Relaxed surfaces of SiNi8Al2 (P4/mmm)

Miller indices refer to the conventional cell with roughly a = 3.6 Å, c = 9.7 Å. A slab's termination, or an adsorbate's site, needn't be the most stable one. Unless it was free, the lattice is the bulk crystal's, which may come from another functional.

A (001) slab (8 Al, 32 Ni and 4 Si atoms, net moment 0.5 μB), relaxed in r2SCAN with the first 22 atoms held:
44
Lattice="5.0697 0 0 0 5.0697 0 0 0 31.5803" pbc="T T F"
Al 2.535 0 11.438
Al 0 2.535 11.438
Ni 0 0 11.491
Ni 2.535 2.535 11.491
Ni 1.267 1.267 13.186
Ni 3.802 1.267 13.186
Ni 1.267 3.802 13.186
Ni 3.802 3.802 13.186
Ni 0 0 14.881
Al 2.535 0 14.935
Al 0 2.535 14.935
Ni 2.535 2.535 14.881
Ni 1.267 1.267 16.646
Ni 3.802 1.267 16.646
Ni 1.267 3.802 16.646
Ni 3.802 3.802 16.646
Si 0 0 18.014
Si 2.535 2.535 18.014
Ni 1.267 1.267 19.383
Ni 3.802 1.267 19.383
Ni 1.267 3.802 19.383
Ni 3.802 3.802 19.383
Ni 1.643 0.892 7.118
Ni 4.178 1.643 7.118
Ni 0.892 3.427 7.118
Ni 3.427 4.178 7.118
Si 0 0 8.33
Si 2.535 2.535 8.33
Ni 1.256 1.279 9.734
Ni 3.791 1.256 9.734
Ni 1.279 3.814 9.734
Ni 3.814 3.791 9.734
Al 2.535 0 21.093
Al 0 2.535 21.093
Ni 0 0 21.151
Ni 2.535 2.535 21.151
Ni 1.267 1.267 22.843
Ni 3.802 1.267 22.843
Ni 1.267 3.802 22.843
Ni 3.802 3.802 22.843
Ni 0 0 24.492
Al 2.535 0 24.523
Al 0 2.535 24.523
Ni 2.535 2.535 24.492

A (100) slab (12 Al, 48 Ni and 6 Si atoms), relaxed in r2SCAN with the first 22 atoms held:
66
Lattice="3.5848 0 0 0 19.3112 0 0 0 22.942" pbc="T T F"
Si 0 0 10.575
Ni 1.792 1.369 10.575
Ni 0 3.133 10.575
Ni 1.792 4.828 10.575
Ni 0 6.523 10.575
Ni 1.792 8.287 10.575
Si 0 9.656 10.575
Ni 1.792 11.024 10.575
Ni 0 12.788 10.575
Ni 1.792 14.483 10.575
Ni 0 16.178 10.575
Ni 1.792 17.943 10.575
Ni 0 1.369 12.367
Al 1.792 3.079 12.367
Ni 0 4.828 12.367
Al 1.792 6.576 12.367
Ni 0 8.287 12.367
Ni 0 11.024 12.367
Al 1.792 12.735 12.367
Ni 0 14.483 12.367
Al 1.792 16.232 12.367
Ni 0 17.943 12.367
Si 0 0 6.854
Si 0 9.656 6.854
Ni 1.792 1.329 7.043
Ni 1.792 8.327 7.043
Ni 1.792 10.985 7.043
Ni 1.792 17.982 7.043
Ni 0 3.127 7.083
Ni 1.792 4.828 7.112
Ni 0 6.529 7.083
Ni 0 12.782 7.083
Ni 1.792 14.483 7.112
Ni 0 16.184 7.083
Ni 0 1.332 8.761
Al 1.792 3.047 8.811
Ni 0 4.828 8.772
Al 1.792 6.608 8.811
Ni 0 8.324 8.761
Ni 0 10.988 8.761
Al 1.792 12.703 8.811
Ni 0 14.483 8.772
Al 1.792 16.264 8.811
Ni 0 17.979 8.761
Ni 0 3.117 14.122
Ni 1.792 4.828 14.115
Ni 0 6.538 14.122
Ni 0 12.773 14.122
Ni 1.792 14.483 14.115
Ni 0 16.194 14.122
Si 0 0 14.225
Ni 1.792 1.355 14.164
Ni 1.792 8.301 14.164
Si 0 9.656 14.225
Ni 1.792 11.01 14.164
Ni 1.792 17.957 14.164
Ni 0 4.828 15.836
Ni 0 14.483 15.836
Ni 0 1.482 15.917
Al 1.792 3.125 15.867
Al 1.792 6.53 15.867
Ni 0 8.174 15.917
Ni 0 11.138 15.917
Al 1.792 12.781 15.867
Al 1.792 16.186 15.867
Ni 0 17.829 15.917

A (101) slab (16 Al, 64 Ni and 8 Si atoms), relaxed in r2SCAN:
88
Lattice="3.5848 0 0 0 20.5991 0 0 0 27.4226" pbc="T T F"
Ni 1.792 4.578 7.19
Ni 0 0.824 7.547
Ni 0 11.151 7.58
Ni 0 6.097 7.744
Ni 0 16.444 7.766
Al 1.792 2.312 8.129
Al 1.792 12.611 8.174
Ni 1.792 7.712 8.272
Ni 1.792 18.018 8.306
Si 0 9.047 8.463
Si 0 19.352 8.472
Ni 0 3.89 8.672
Ni 0 14.186 8.737
Ni 1.792 0.003 9.044
Ni 1.792 10.287 9.069
Al 1.792 15.799 9.337
Al 1.792 5.54 9.389
Ni 0 1.682 9.788
Ni 0 11.976 9.811
Ni 0 7.199 9.896
Ni 0 17.48 9.892
Ni 1.792 3.277 10.4
Ni 1.792 13.583 10.416
Ni 0 9.674 10.744
Ni 0 19.97 10.733
Ni 0 4.873 10.973
Ni 0 15.181 10.981
Al 1.792 0.978 11.39
Al 1.792 11.281 11.403
Ni 1.792 6.539 11.585
Ni 1.792 16.83 11.567
Ni 0 2.645 12.047
Si 0 7.825 12.038
Si 0 18.117 12.027
Ni 0 12.956 12.056
Ni 1.792 9.089 12.483
Ni 1.792 19.382 12.475
Al 1.792 4.297 12.675
Al 1.792 14.606 12.684
Ni 0 0.421 13.082
Ni 0 10.729 13.096
Ni 0 5.907 13.241
Ni 0 16.212 13.247
Ni 1.792 2.024 13.71
Ni 1.792 12.336 13.712
Ni 0 8.454 14.182
Ni 0 18.747 14.175
Ni 0 3.632 14.327
Ni 0 13.94 14.341
Al 1.792 10.064 14.748
Al 1.792 20.354 14.738
Ni 1.792 5.272 14.94
Ni 1.792 15.577 14.948
Ni 0 1.405 15.366
Si 0 6.536 15.385
Ni 0 11.715 15.376
Si 0 16.842 15.396
Ni 1.792 7.822 15.838
Ni 1.792 18.129 15.855
Al 1.792 3.079 16.019
Al 1.792 13.383 16.032
Ni 0 19.779 16.441
Ni 0 9.488 16.45
Ni 0 4.687 16.679
Ni 0 14.99 16.69
Ni 1.792 0.777 17.007
Ni 1.792 11.084 17.023
Ni 0 7.162 17.527
Ni 0 17.48 17.531
Ni 0 2.385 17.612
Ni 0 12.678 17.635
Al 1.792 8.821 18.035
Al 1.792 19.16 18.084
Ni 1.792 4.074 18.354
Ni 1.792 14.358 18.378
Ni 0 0.175 18.686
Ni 0 10.471 18.751
Si 0 5.314 18.959
Si 0 15.608 18.951
Ni 1.792 16.942 19.116
Al 1.792 1.75 19.249
Ni 1.792 6.648 19.151
Al 1.792 12.049 19.293
Ni 0 8.264 19.679
Ni 0 18.516 19.656
Ni 0 3.209 19.842
Ni 0 13.537 19.876
Ni 1.792 9.783 20.233

A (102) slab (16 Al, 64 Ni and 8 Si atoms), relaxed in r2SCAN:
88
Lattice="3.5848 0 0 0 24.0527 0 0 0 25.4925" pbc="T T F"
Ni 0 2.758 7.233
Ni 0 0.373 7.608
Ni 0 12.477 7.65
Ni 1.792 6.611 7.703
Ni 1.792 18.556 7.745
Ni 0 10.071 7.888
Ni 0 22.047 7.88
Al 1.792 4.193 8.1
Al 1.792 16.16 8.175
Si 0 7.785 8.255
Si 0 19.755 8.262
Ni 1.792 1.717 8.498
Ni 1.792 13.718 8.566
Al 1.792 11.284 8.916
Al 1.792 23.309 8.893
Ni 0 5.565 8.988
Ni 0 17.555 9.04
Ni 1.792 8.839 9.131
Ni 1.792 20.842 9.117
Ni 0 15.09 9.44
Ni 0 3.09 9.529
Ni 0 0.655 9.959
Ni 0 12.676 9.975
Ni 0 10.234 10.315
Ni 0 22.265 10.293
Ni 1.792 4.503 10.523
Ni 0 7.762 10.57
Ni 1.792 16.523 10.553
Ni 0 19.788 10.572
Al 1.792 2.072 10.995
Al 1.792 14.097 10.995
Si 0 5.618 11.245
Si 0 17.649 11.284
Ni 1.792 11.615 11.379
Ni 1.792 23.649 11.357
Al 1.792 9.123 11.644
Al 1.792 21.156 11.624
Ni 0 3.467 11.985
Ni 0 15.477 11.957
Ni 1.792 6.702 12.052
Ni 1.792 18.739 12.064
Ni 0 0.975 12.39
Ni 0 12.988 12.397
Ni 0 22.592 12.736
Ni 0 10.554 12.756
Ni 0 8.118 13.102
Ni 0 20.158 13.095
Ni 1.792 2.391 13.44
Ni 1.792 14.407 13.429
Ni 0 5.627 13.507
Ni 0 17.669 13.536
Al 1.792 24.023 13.849
Al 1.792 11.99 13.868
Ni 1.792 9.497 14.135
Ni 1.792 21.531 14.114
Si 0 3.475 14.247
Si 0 15.497 14.208
Al 1.792 7.021 14.497
Al 1.792 19.049 14.498
Ni 0 1.332 14.923
Ni 0 13.358 14.92
Ni 1.792 16.623 14.939
Ni 1.792 4.59 14.969
Ni 0 10.88 15.199
Ni 0 22.912 15.177
Ni 0 8.438 15.533
Ni 0 20.47 15.517
Ni 0 6.003 15.963
Ni 0 18.056 16.052
Ni 1.792 0.254 16.361
Ni 1.792 12.304 16.376
Ni 0 3.528 16.504
Ni 0 15.591 16.453
Al 1.792 9.836 16.599
Al 1.792 21.862 16.577
Ni 1.792 19.428 16.926
Ni 1.792 7.376 16.994
Si 0 1.309 17.238
Si 0 13.391 17.231
Al 1.792 16.986 17.318
Al 1.792 4.9 17.392
Ni 0 11.098 17.612
Ni 0 23.076 17.604
Ni 1.792 14.59 17.747
Ni 1.792 2.482 17.789
Ni 0 20.67 17.843
Ni 0 8.72 17.884
Ni 0 6.335 18.259

A (201) slab (12 Al, 48 Ni and 6 Si atoms), relaxed in r2SCAN with the first 24 atoms held:
66
Lattice="3.5848 0 0 0 19.6411 0 0 0 24.5537" pbc="T T F"
Ni 1.792 7.494 10.515
Ni 0 17.314 10.515
Si 0 8.839 10.764
Ni 0 0.364 11.014
Ni 1.792 10.185 11.014
Al 1.792 2.046 11.326
Ni 0 11.919 11.336
Ni 0 3.765 11.646
Ni 1.792 13.586 11.646
Al 1.792 5.484 11.965
Ni 0 15.252 11.955
Ni 0 7.166 12.277
Ni 1.792 16.987 12.277
Si 0 18.333 12.527
Ni 1.792 0.037 12.776
Ni 0 9.858 12.776
Ni 0 1.772 13.098
Al 1.792 11.54 13.089
Ni 1.792 3.438 13.408
Ni 0 13.259 13.408
Ni 0 5.105 13.717
Al 1.792 14.978 13.727
Ni 1.792 6.839 14.039
Ni 0 16.66 14.039
Si 0 9.589 7.142
Ni 1.792 8.294 7.161
Ni 0 1.202 7.589
Ni 1.792 10.865 7.551
Al 1.792 2.752 7.902
Ni 0 12.565 7.897
Ni 0 4.391 8.23
Ni 1.792 14.212 8.232
Al 1.792 6.159 8.457
Ni 0 15.882 8.511
Ni 0 7.814 8.731
Ni 1.792 17.62 8.837
Si 0 18.961 8.875
Ni 1.792 0.639 9.23
Ni 0 10.497 9.245
Ni 0 2.411 9.629
Al 1.792 12.171 9.607
Ni 1.792 4.124 9.912
Ni 0 13.913 9.874
Ni 0 5.789 10.204
Al 1.792 15.635 10.242
Si 0 8.179 14.335
Ni 1.792 9.51 14.536
Ni 0 19.304 14.554
Al 1.792 1.356 14.79
Ni 0 11.247 14.822
Ni 0 3.092 15.123
Ni 1.792 12.93 15.117
Ni 0 14.62 15.425
Al 1.792 4.856 15.472
Ni 0 6.453 15.821
Ni 1.792 16.377 15.829
Si 0 17.688 16.196
Ni 1.792 19.038 16.235
Ni 0 9.298 16.287
Ni 0 1.14 16.528
Al 1.792 10.934 16.53
Ni 1.792 2.77 16.762
Ni 0 12.622 16.809
Ni 0 4.338 17.09
Al 1.792 14.261 17.146
Ni 0 15.807 17.472

A (113) slab (16 Al, 64 Ni and 8 Si atoms), relaxed in RPBE:
88
Lattice="5.1754 0 0 0 25.0538 0 0 0 20.388" pbc="T T F"
Si 0 3.218 7.029
Ni 1.308 5.163 7.02
Ni 3.868 5.163 7.02
Si 2.588 15.745 7.029
Ni 1.28 17.69 7.02
Ni 3.895 17.69 7.02
Al 0 7.293 7.056
Al 2.588 19.82 7.056
Ni 2.588 7.322 7.166
Ni 0 19.849 7.166
Ni 1.269 1.296 7.296
Ni 3.906 1.296 7.296
Ni 1.28 9.475 7.272
Ni 3.895 9.475 7.272
Ni 0 11.65 7.332
Al 2.588 11.661 7.296
Ni 1.318 13.823 7.296
Ni 3.857 13.823 7.296
Ni 1.307 22.001 7.272
Ni 3.868 22.001 7.272
Al 0 24.187 7.296
Ni 2.588 24.177 7.332
Ni 1.3 3.47 8.924
Ni 3.875 3.47 8.924
Ni 1.288 15.997 8.924
Ni 3.888 15.997 8.924
Si 2.588 1.593 9.116
Ni 0 5.693 9.094
Al 2.588 5.651 9.107
Si 0 14.12 9.116
Al 0 18.177 9.107
Ni 2.588 18.22 9.094
Ni 1.278 7.856 9.205
Ni 3.898 7.856 9.205
Ni 1.31 20.383 9.205
Ni 3.866 20.383 9.205
Ni 2.588 10.035 9.3
Ni 0 22.562 9.3
Al 0 10.087 9.368
Ni 1.3 12.244 9.401
Ni 3.876 12.244 9.401
Al 2.588 22.614 9.368
Ni 1.288 24.771 9.401
Ni 3.887 24.771 9.401
Ni 1.3 1.886 10.987
Ni 3.876 1.886 10.987
Al 0 4.044 11.02
Ni 1.288 14.413 10.987
Ni 3.887 14.413 10.987
Al 2.588 16.571 11.02
Ni 2.588 4.096 11.088
Ni 0 16.623 11.088
Ni 1.278 6.275 11.183
Ni 3.898 6.275 11.183
Ni 1.31 18.802 11.183
Ni 3.866 18.802 11.183
Si 0 0.01 11.272
Ni 0 8.438 11.294
Al 2.588 8.48 11.281
Si 2.588 12.537 11.272
Al 0 21.007 11.281
Ni 2.588 20.964 11.294
Ni 1.3 10.66 11.464
Ni 3.875 10.66 11.464
Ni 1.288 23.187 11.464
Ni 3.888 23.187 11.464
Ni 1.318 0.308 13.092
Ni 3.857 0.308 13.092
Ni 0 2.481 13.056
Al 2.588 2.47 13.092
Ni 1.28 4.656 13.116
Ni 3.895 4.656 13.116
Ni 1.269 12.835 13.092
Ni 3.906 12.835 13.092
Al 0 14.997 13.092
Ni 2.588 15.008 13.056
Ni 1.307 17.183 13.116
Ni 3.868 17.183 13.116
Ni 2.588 6.808 13.222
Ni 0 19.335 13.222
Al 0 6.838 13.332
Al 2.588 19.365 13.332
Ni 1.308 8.968 13.368
Ni 3.868 8.968 13.368
Si 0 10.913 13.359
Ni 1.28 21.494 13.368
Ni 3.895 21.494 13.368
Si 2.588 23.44 13.359

A (113) slab with C added as an adsorbate (16 Al, 1 C, 64 Ni and 8 Si atoms, net moment 2.1 μB), relaxed in RPBE with the first 44 atoms held:
89
Lattice="5.1754 0 0 0 25.0538 0 0 0 20.388" pbc="T T F"
Si 0 3.218 5.779
Ni 1.308 5.163 5.77
Ni 3.868 5.163 5.77
Al 0 7.293 5.806
Si 2.588 15.745 5.779
Ni 1.28 17.69 5.77
Ni 3.895 17.69 5.77
Al 2.588 19.82 5.806
Ni 2.588 7.322 5.916
Ni 0 19.849 5.916
Ni 1.269 1.296 6.046
Ni 3.906 1.296 6.046
Ni 1.28 9.475 6.022
Ni 3.895 9.475 6.022
Al 2.588 11.661 6.046
Ni 1.318 13.823 6.046
Ni 3.857 13.823 6.046
Ni 1.307 22.001 6.022
Ni 3.868 22.001 6.022
Al 0 24.187 6.046
Ni 0 11.65 6.082
Ni 2.588 24.177 6.082
Ni 1.3 3.47 7.674
Ni 3.875 3.47 7.674
Ni 1.288 15.997 7.674
Ni 3.888 15.997 7.674
Ni 0 5.693 7.844
Ni 2.588 18.22 7.844
Si 2.588 1.593 7.866
Al 2.588 5.651 7.857
Si 0 14.12 7.866
Al 0 18.177 7.857
Ni 1.278 7.856 7.955
Ni 3.898 7.856 7.955
Ni 1.31 20.383 7.955
Ni 3.866 20.383 7.955
Ni 2.588 10.035 8.05
Al 0 10.087 8.118
Ni 0 22.562 8.05
Al 2.588 22.614 8.118
Ni 1.3 12.244 8.151
Ni 3.876 12.244 8.151
Ni 1.288 24.771 8.151
Ni 3.887 24.771 8.151
Ni 1.3 1.882 9.738
Ni 3.876 1.882 9.738
Ni 1.291 14.415 9.734
Ni 3.885 14.415 9.734
Al 0 4.046 9.765
Ni 2.588 4.089 9.835
Ni 0 16.625 9.836
Al 2.588 16.577 9.769
Ni 1.296 6.275 9.939
Ni 3.879 6.275 9.939
Ni 1.31 18.806 9.931
Ni 3.866 18.806 9.931
Si 0 0.008 10.022
Ni 0 8.422 10.05
Al 2.588 8.478 10.025
Si 2.588 12.526 10.02
Al 0 21.008 10.031
Ni 2.588 20.966 10.044
Ni 1.294 10.648 10.23
Ni 3.881 10.648 10.23
Ni 1.287 23.185 10.212
Ni 3.888 23.185 10.212
Ni 1.316 0.29 11.844
Ni 3.859 0.29 11.844
Al 2.588 2.44 11.847
Ni 0 2.455 11.807
Ni 1.273 12.879 11.833
Ni 3.903 12.879 11.833
Al 0 15.025 11.838
Ni 2.588 15.036 11.8
Ni 1.285 4.611 11.864
Ni 3.891 4.611 11.864
Ni 1.304 17.2 11.864
Ni 3.871 17.2 11.864
Al 0 6.762 12.009
Ni 0 19.343 11.969
Ni 2.588 6.757 12.092
Si 0 10.982 12.122
Al 2.588 19.374 12.081
Ni 1.277 21.497 12.119
Ni 3.899 21.497 12.119
Si 2.588 23.429 12.108
Ni 1.261 8.978 12.184
Ni 3.915 8.978 12.184
C 2.588 8.233 13.086

A (113) slab with C added as an adsorbate (16 Al, 1 C, 64 Ni and 8 Si atoms, net moment 5.5 μB), relaxed in RPBE with the first 44 atoms held:
89
Lattice="5.1754 0 0 0 25.0538 0 0 0 20.388" pbc="T T F"
Si 0 3.218 5.779
Ni 1.308 5.163 5.77
Ni 3.868 5.163 5.77
Al 0 7.293 5.806
Si 2.588 15.745 5.779
Ni 1.28 17.69 5.77
Ni 3.895 17.69 5.77
Al 2.588 19.82 5.806
Ni 2.588 7.322 5.916
Ni 0 19.849 5.916
Ni 1.269 1.296 6.046
Ni 3.906 1.296 6.046
Ni 1.28 9.475 6.022
Ni 3.895 9.475 6.022
Al 2.588 11.661 6.046
Ni 1.318 13.823 6.046
Ni 3.857 13.823 6.046
Ni 1.307 22.001 6.022
Ni 3.868 22.001 6.022
Al 0 24.187 6.046
Ni 0 11.65 6.082
Ni 2.588 24.177 6.082
Ni 1.3 3.47 7.674
Ni 3.875 3.47 7.674
Ni 1.288 15.997 7.674
Ni 3.888 15.997 7.674
Ni 0 5.693 7.844
Ni 2.588 18.22 7.844
Si 2.588 1.593 7.866
Al 2.588 5.651 7.857
Si 0 14.12 7.866
Al 0 18.177 7.857
Ni 1.278 7.856 7.955
Ni 3.898 7.856 7.955
Ni 1.31 20.383 7.955
Ni 3.866 20.383 7.955
Ni 2.588 10.035 8.05
Al 0 10.087 8.118
Ni 0 22.562 8.05
Al 2.588 22.614 8.118
Ni 1.3 12.244 8.151
Ni 3.876 12.244 8.151
Ni 1.288 24.771 8.151
Ni 3.887 24.771 8.151
Ni 1.298 1.894 9.735
Ni 3.876 1.894 9.735
Ni 2.587 4.1 9.837
Al 5.175 4.05 9.769
Ni 1.279 14.39 9.756
Ni 3.896 14.39 9.756
Al 2.587 16.529 9.777
Ni 0 16.571 9.818
Ni 1.277 6.276 9.932
Ni 3.898 6.276 9.932
Si 0 0.019 10.021
Ni 0 8.434 10.044
Al 2.587 8.473 10.03
Si 2.587 12.523 10.028
Ni 1.322 18.81 9.959
Ni 3.853 18.811 9.959
Ni 2.587 20.971 10.066
Al 0 21.057 10.051
Ni 1.301 10.646 10.213
Ni 3.874 10.646 10.212
Ni 1.298 23.212 10.216
Ni 3.877 23.212 10.217
C 5.175 17.98 11.07
Ni 1.311 0.341 11.842
Ni 3.862 0.341 11.842
Al 2.586 2.485 11.841
Ni 5.174 2.501 11.805
Ni 2.587 14.945 11.823
Ni 1.281 4.662 11.865
Ni 3.892 4.662 11.865
Ni 1.272 12.786 11.859
Ni 3.902 12.785 11.859
Al 5.175 14.924 11.903
Ni 2.587 6.801 11.971
Ni 1.363 17.113 11.972
Ni 3.811 17.113 11.972
Al 5.174 6.835 12.083
Ni 1.312 8.952 12.119
Ni 3.862 8.952 12.119
Si 0 10.877 12.112
Ni 5.175 19.488 12.119
Ni 1.29 21.57 12.147
Ni 3.883 21.57 12.147
Si 2.587 23.5 12.123
Al 2.587 19.432 12.2

A (113) slab with O added as an adsorbate (16 Al, 64 Ni, 1 O and 8 Si atoms, net moment 0.3 μB), relaxed in RPBE with the first 44 atoms held:
89
Lattice="5.1754 0 0 0 25.0538 0 0 0 20.388" pbc="T T F"
Si 0 3.218 5.779
Ni 1.308 5.163 5.77
Ni 3.868 5.163 5.77
Al 0 7.293 5.806
Si 2.588 15.745 5.779
Ni 1.28 17.69 5.77
Ni 3.895 17.69 5.77
Al 2.588 19.82 5.806
Ni 2.588 7.322 5.916
Ni 0 19.849 5.916
Ni 1.269 1.296 6.046
Ni 3.906 1.296 6.046
Ni 1.28 9.475 6.022
Ni 3.895 9.475 6.022
Al 2.588 11.661 6.046
Ni 1.318 13.823 6.046
Ni 3.857 13.823 6.046
Ni 1.307 22.001 6.022
Ni 3.868 22.001 6.022
Al 0 24.187 6.046
Ni 0 11.65 6.082
Ni 2.588 24.177 6.082
Ni 1.3 3.47 7.674
Ni 3.875 3.47 7.674
Ni 1.288 15.997 7.674
Ni 3.888 15.997 7.674
Ni 0 5.693 7.844
Ni 2.588 18.22 7.844
Si 2.588 1.593 7.866
Al 2.588 5.651 7.857
Si 0 14.12 7.866
Al 0 18.177 7.857
Ni 1.278 7.856 7.955
Ni 3.898 7.856 7.955
Ni 1.31 20.383 7.955
Ni 3.866 20.383 7.955
Ni 2.588 10.035 8.05
Al 0 10.087 8.118
Ni 0 22.562 8.05
Al 2.588 22.614 8.118
Ni 1.3 12.244 8.151
Ni 3.876 12.244 8.151
Ni 1.288 24.771 8.151
Ni 3.887 24.771 8.151
Ni 1.299 1.892 9.733
Ni 3.876 1.893 9.734
Ni 1.293 14.408 9.735
Ni 3.89 14.407 9.737
Al 0 4.05 9.77
Ni 2.587 4.1 9.837
Ni 0.004 16.612 9.815
Al 2.594 16.566 9.76
Ni 1.278 6.277 9.932
Ni 3.898 6.277 9.932
Ni 1.314 18.793 9.948
Si 0 0.017 10.019
Ni 0 8.437 10.044
Al 2.588 8.478 10.031
Si 2.589 12.531 10.021
Ni 3.879 18.804 9.958
Al 0.009 20.995 10.048
Ni 2.585 20.956 10.063
Ni 1.301 10.655 10.213
Ni 3.876 10.656 10.213
Ni 1.269 23.175 10.221
Ni 3.881 23.197 10.189
Ni 1.316 0.337 11.832
Ni 3.855 0.329 11.836
Al 2.587 2.485 11.84
Ni 5.172 2.494 11.803
Ni 1.273 12.816 11.84
Ni 3.906 12.814 11.842
Al 0.004 14.962 11.844
Ni 2.602 14.985 11.804
Ni 1.299 17.114 11.829
Ni 3.885 17.147 11.847
Ni 1.281 4.662 11.865
Ni 3.892 4.663 11.866
Ni 2.588 6.807 11.97
Al 0 6.839 12.08
Ni 1.311 8.963 12.118
Ni 3.865 8.964 12.118
Si 0.001 10.899 12.11
Al 2.672 19.317 12.134
Ni 5.157 19.323 12.056
Ni 3.914 21.577 12.092
Si 2.579 23.478 12.08
Ni 1.308 21.558 12.186
O 1.354 19.962 13.207

A (113) slab with O added as an adsorbate (16 Al, 64 Ni, 1 O and 8 Si atoms, net moment 0.6 μB), relaxed in RPBE with the first 44 atoms held:
89
Lattice="5.1754 0 0 0 25.0538 0 0 0 20.388" pbc="T T F"
Si 0 3.218 5.779
Ni 1.308 5.163 5.77
Ni 3.868 5.163 5.77
Al 0 7.293 5.806
Si 2.588 15.745 5.779
Ni 1.28 17.69 5.77
Ni 3.895 17.69 5.77
Al 2.588 19.82 5.806
Ni 2.588 7.322 5.916
Ni 0 19.849 5.916
Ni 1.269 1.296 6.046
Ni 3.906 1.296 6.046
Ni 1.28 9.475 6.022
Ni 3.895 9.475 6.022
Al 2.588 11.661 6.046
Ni 1.318 13.823 6.046
Ni 3.857 13.823 6.046
Ni 1.307 22.001 6.022
Ni 3.868 22.001 6.022
Al 0 24.187 6.046
Ni 0 11.65 6.082
Ni 2.588 24.177 6.082
Ni 1.3 3.47 7.674
Ni 3.875 3.47 7.674
Ni 1.288 15.997 7.674
Ni 3.888 15.997 7.674
Ni 0 5.693 7.844
Ni 2.588 18.22 7.844
Si 2.588 1.593 7.866
Al 2.588 5.651 7.857
Si 0 14.12 7.866
Al 0 18.177 7.857
Ni 1.278 7.856 7.955
Ni 3.898 7.856 7.955
Ni 1.31 20.383 7.955
Ni 3.866 20.383 7.955
Ni 2.588 10.035 8.05
Al 0 10.087 8.118
Ni 0 22.562 8.05
Al 2.588 22.614 8.118
Ni 1.3 12.244 8.151
Ni 3.876 12.244 8.151
Ni 1.288 24.771 8.151
Ni 3.887 24.771 8.151
Ni 1.299 1.888 9.731
Ni 3.877 1.888 9.731
Ni 1.288 14.409 9.736
Ni 3.888 14.409 9.736
Al 0 4.061 9.763
Ni 2.588 4.117 9.824
Ni 0 16.615 9.832
Al 2.588 16.562 9.761
Ni 1.277 6.291 9.929
Ni 3.899 6.291 9.929
Ni 1.313 18.792 9.939
Ni 3.863 18.792 9.939
Ni 0 8.449 10.045
Al 2.588 8.488 10.03
Si 2.588 12.538 10.021
Al 0 20.984 10.008
Ni 2.588 20.952 10.034
Si 0 0.018 10.058
Ni 1.3 10.662 10.211
Ni 3.875 10.662 10.211
Ni 1.284 23.175 10.234
Ni 3.891 23.175 10.234
Ni 0 2.532 11.772
Al 2.588 2.581 11.793
Ni 1.271 12.799 11.846
Ni 3.904 12.799 11.846
Al 0 14.941 11.846
Ni 2.588 14.942 11.81
Ni 1.336 0.424 11.885
Ni 3.839 0.424 11.885
Ni 1.277 4.7 11.861
Ni 3.899 4.7 11.861
Ni 1.311 17.089 11.86
Ni 3.864 17.089 11.86
Ni 2.588 6.827 11.965
Ni 0 19.191 11.985
Al 0 6.866 12.084
Ni 1.316 8.976 12.122
Ni 3.859 8.976 12.122
Si 0 10.893 12.113
Al 2.588 19.228 12.1
Ni 1.265 21.312 12.094
Ni 3.91 21.312 12.094
Si 2.588 23.162 12.108
O 2.588 24.497 13.098

A (113) slab with O added as an adsorbate (16 Al, 64 Ni, 1 O and 8 Si atoms, net moment 0.5 μB), relaxed in RPBE with the first 44 atoms held:
89
Lattice="5.1754 0 0 0 25.0538 0 0 0 20.388" pbc="T T F"
Si 0 3.218 5.779
Ni 1.308 5.163 5.77
Ni 3.868 5.163 5.77
Al 0 7.293 5.806
Si 2.588 15.745 5.779
Ni 1.28 17.69 5.77
Ni 3.895 17.69 5.77
Al 2.588 19.82 5.806
Ni 2.588 7.322 5.916
Ni 0 19.849 5.916
Ni 1.269 1.296 6.046
Ni 3.906 1.296 6.046
Ni 1.28 9.475 6.022
Ni 3.895 9.475 6.022
Al 2.588 11.661 6.046
Ni 1.318 13.823 6.046
Ni 3.857 13.823 6.046
Ni 1.307 22.001 6.022
Ni 3.868 22.001 6.022
Al 0 24.187 6.046
Ni 0 11.65 6.082
Ni 2.588 24.177 6.082
Ni 1.3 3.47 7.674
Ni 3.875 3.47 7.674
Ni 1.288 15.997 7.674
Ni 3.888 15.997 7.674
Ni 0 5.693 7.844
Ni 2.588 18.22 7.844
Si 2.588 1.593 7.866
Al 2.588 5.651 7.857
Si 0 14.12 7.866
Al 0 18.177 7.857
Ni 1.278 7.856 7.955
Ni 3.898 7.856 7.955
Ni 1.31 20.383 7.955
Ni 3.866 20.383 7.955
Ni 2.588 10.035 8.05
Al 0 10.087 8.118
Ni 0 22.562 8.05
Al 2.588 22.614 8.118
Ni 1.3 12.244 8.151
Ni 3.876 12.244 8.151
Ni 1.288 24.771 8.151
Ni 3.887 24.771 8.151
Ni 1.302 1.894 9.735
Ni 3.878 1.89 9.736
Ni 1.286 14.404 9.728
Ni 3.879 14.412 9.729
Al 0.001 4.048 9.771
Ni 2.589 4.098 9.838
Ni 0.022 16.612 9.844
Al 2.581 16.58 9.774
Ni 1.278 6.275 9.932
Ni 3.897 6.275 9.932
Ni 1.305 18.797 9.926
Si 0.007 0.02 10.019
Ni 5.174 8.435 10.044
Al 2.587 8.476 10.031
Si 2.584 12.532 10.02
Ni 3.861 18.815 9.968
Al 0.004 20.994 10.039
Ni 2.575 20.966 10.054
Ni 1.298 10.651 10.212
Ni 3.873 10.654 10.213
Ni 1.294 23.2 10.2
Ni 3.898 23.198 10.198
Ni 1.331 0.317 11.835
Ni 3.87 0.318 11.839
Ni 0.008 2.484 11.805
Al 2.595 2.475 11.841
Ni 1.264 12.809 11.838
Ni 3.89 12.813 11.843
Ni 2.569 14.984 11.788
Al 5.164 14.952 11.834
Ni 3.861 17.11 11.831
Ni 1.284 4.657 11.866
Ni 3.897 4.656 11.866
Ni 2.587 6.802 11.971
Ni 1.287 17.123 11.951
Al 0 6.835 12.081
Ni 1.308 8.96 12.117
Ni 3.864 8.96 12.117
Si 5.17 10.898 12.109
Ni 5.154 19.328 12.055
Al 2.673 19.439 12.133
Ni 3.918 21.533 12.104
Ni 1.259 21.582 12.112
Si 2.607 23.453 12.098
O 1.382 18.623 13.108
